Relaxed structures from a DFT study of these cases:
- bulk wurtzite Al0.67Sc0.33N; ordered alloy with zigzag chains of the rarer cation, stress-free
- bulk CsCl-type RhAl; stress-free
- a shorted capacitor of wurtzite Al0.67Sc0.33N (0001) between Al-ended RhAl(001) electrodes; 8 cation planes thick, ordered alloy with zigzag chains of the rarer cation, CsCl-type RhAl strained to fit the film, abrupt single-domain model

They can include metastable forms, forms that only their symmetry keeps from distorting, and reference structures, such as a clean host or a free molecule. Many lattices were held, and may come from another functional. Learned potentials proposed many of the starting structures, and made any amorphous part.

A periodic stack of film and electrode (88 Al, 72 N, 30 Rh and 24 Sc atoms), relaxed in r2SCAN+rVV10 with its third lattice vector free:
214
Lattice="5.6364 0 0 -2.8182 14.7152 0 -0.2643 5.4553 32.0917" pbc="T T T"
N 3.025 1.795 1.831
N 0.206 3.039 1.83
N 0.101 6.596 1.803
N 2.911 8.01 1.764
N 2.911 11.536 1.767
N 0.101 12.952 1.807
N -0.142 9.774 1.905
N 2.749 4.901 2.027
N 2.75 14.646 2.027
Sc 1.941 9.773 2.335
Sc -0.806 4.807 2.392
Al 1.894 6.56 2.429
Al -0.938 8.082 2.384
Al -0.938 11.465 2.385
Al 1.895 12.986 2.43
Sc -0.806 14.74 2.393
Al 4.785 1.621 2.453
Al 1.966 3.21 2.452
N 4.685 1.732 4.326
N 1.866 3.096 4.324
N 1.82 6.666 4.296
N -0.999 7.99 4.268
N -0.998 11.553 4.269
N 1.821 12.879 4.297
N -0.735 4.854 4.51
N 2.045 9.771 4.469
N -0.736 14.689 4.512
Sc -0.042 9.771 4.845
Sc 2.803 4.889 4.853
Al 0.049 6.557 4.921
Al 2.864 8.1 4.915
Al 2.864 11.442 4.915
Al 0.049 12.986 4.921
Sc 2.803 14.654 4.856
Al 2.903 1.652 4.95
Al 0.085 3.176 4.95
N 2.965 1.745 6.819
N 0.147 3.08 6.819
N 0.129 6.653 6.796
N 2.947 7.992 6.79
N 2.948 11.543 6.789
N 0.129 12.884 6.795
N 2.721 4.872 6.983
N -0.109 9.767 6.972
N 2.722 14.666 6.988
Sc -0.823 14.674 7.349
Al 4.743 1.636 7.435
Al 1.924 3.19 7.437
Sc 4.81 4.864 7.35
Al 1.908 6.548 7.424
Al -0.914 8.089 7.425
Sc 1.979 9.767 7.35
Al -0.913 11.445 7.424
Al 1.909 12.985 7.422
N 4.663 1.733 9.306
N 1.846 3.089 9.309
N 1.834 6.642 9.298
N -0.986 7.986 9.297
N -0.986 11.542 9.295
N 1.834 12.885 9.294
N 4.885 4.861 9.486
N 2.062 9.762 9.484
N -0.747 14.671 9.486
Al 0.063 3.18 9.926
Sc 2.8 4.867 9.872
Al 0.056 6.543 9.924
Al 2.873 8.082 9.925
Sc -0.026 9.763 9.863
Al 2.873 11.443 9.921
Al 0.057 12.985 9.919
Sc 2.799 14.666 9.855
Al 0.063 16.355 9.925
N 0.136 3.076 11.796
N 0.134 6.64 11.795
N 2.952 7.978 11.797
N 2.954 11.542 11.791
N 0.136 12.88 11.788
N 0.137 16.453 11.797
N 2.721 4.859 12.016
N -0.101 9.757 11.999
N 2.719 14.668 11.994
Sc -0.819 14.668 12.34
Al 1.907 3.167 12.434
Sc 4.823 4.857 12.362
Al 1.904 6.547 12.436
Al -0.911 8.07 12.433
Sc 1.996 9.761 12.351
Al -0.907 11.447 12.422
Al 1.911 12.979 12.418
Al 1.911 16.356 12.429
N 1.821 3.06 14.306
N 1.817 6.655 14.307
N -0.994 7.965 14.307
N -0.985 11.554 14.292
N 1.834 12.872 14.287
N 1.828 16.462 14.304
N 4.905 4.856 14.49
N 2.076 9.761 14.478
N -0.736 14.668 14.464
Sc 2.799 4.857 14.796
Sc -0.025 9.762 14.814
Sc 2.801 14.665 14.803
Al 2.869 8.081 14.933
Al 2.878 11.441 14.918
Al 0.062 12.992 14.915
Al 0.053 16.347 14.931
Al 0.053 3.176 14.954
Al 0.049 6.536 14.957
N 0.113 3.069 16.848
N 2.932 7.992 16.814
N 2.95 11.529 16.796
N 0.135 12.905 16.793
N 0.113 16.442 16.815
N 2.717 4.862 16.877
N 0.114 6.646 16.852
N -0.104 9.784 16.924
N 2.722 14.648 16.907
Al 1.929 3.212 17.439
Sc 4.745 4.854 17.419
Al 1.931 6.511 17.437
Sc 1.962 9.765 17.352
Al -0.902 11.456 17.425
Al 1.921 12.987 17.426
Sc -0.858 14.666 17.368
Al 1.896 16.3 17.444
Al -0.928 8.125 17.457
Al 4.329 9.282 20.141
Al -1.264 12.264 20.116
Al 1.564 12.305 20.123
Al 1.518 15.284 20.145
Al 1.591 6.46 20.157
Al 4.321 6.492 20.164
Al -1.234 18.127 20.153
Al 1.503 18.102 20.171
Al 1.58 9.309 20.275
Al -1.249 15.266 20.262
Rh 0.14 4.943 21.625
Rh 0.139 10.794 21.728
Rh 2.96 13.769 21.743
Rh 2.959 4.943 21.757
Rh 0.141 7.865 21.808
Rh 2.972 10.823 21.759
Rh 0.154 13.741 21.754
Rh 0.144 16.713 21.842
Rh 2.955 16.722 21.801
Rh 2.966 7.872 21.869
Al 1.538 6.385 23.32
Al 4.382 6.38 23.333
Al 4.376 9.35 23.338
Al 1.55 9.355 23.341
Al -1.264 12.277 23.291
Al 1.552 12.261 23.289
Al -1.27 15.219 23.309
Al 1.553 15.22 23.309
Al -1.281 18.225 23.298
Al 1.563 18.229 23.308
Rh 2.956 4.95 24.912
Rh 0.15 4.952 24.924
Rh 0.146 7.869 24.926
Rh 2.964 7.872 24.933
Rh 0.139 10.802 24.902
Rh 2.967 10.805 24.913
Rh 0.139 13.739 24.861
Rh 2.957 13.743 24.863
Rh 0.138 16.725 24.863
Rh 2.959 16.727 24.867
Al -1.272 15.235 26.343
Al 1.543 15.236 26.322
Al 1.553 12.247 26.383
Al -1.275 12.266 26.421
Al -1.274 18.199 26.428
Al 1.554 18.217 26.387
Al 1.555 6.405 26.476
Al 4.381 6.393 26.466
Al 4.371 9.342 26.466
Al 1.563 9.356 26.455
Rh 0.171 13.745 27.905
Rh 2.909 13.758 27.916
Rh 0.172 16.72 27.904
Rh 2.911 16.706 27.922
Rh 2.966 4.907 28.036
Rh 0.164 7.897 28.03
Rh 2.981 7.855 28.027
Rh 0.147 10.841 28.032
Rh 2.959 10.819 28.126
Rh 0.142 4.932 28.152
Al -1.247 15.231 29.167
Al 4.414 6.621 29.547
Al 1.598 9.133 29.546
Al 1.509 12.234 29.504
Al -1.32 12.548 29.499
Al 1.569 15.231 29.512
Al -1.317 17.915 29.505
Al 1.506 18.227 29.511
Al 1.63 6.149 29.635
Al 4.442 9.606 29.629
N -1.33 13.232 31.328
N -1.328 17.228 31.333
N 4.49 7.076 31.421
N 1.67 8.671 31.421
N 1.494 12.137 31.38
N 1.495 18.323 31.386
N 1.775 15.231 31.475
N 1.829 5.607 31.559
N -0.991 10.141 31.555
Sc -0.343 15.229 31.833
Sc 2.601 10.435 31.976
Al -0.23 11.885 32.025
Al 2.561 13.548 31.973
Al 2.562 16.913 31.976
Al -0.23 18.576 32.029
Sc -3.034 20.027 31.974
Al 2.713 7.195 32.057
Al -0.107 8.552 32.056
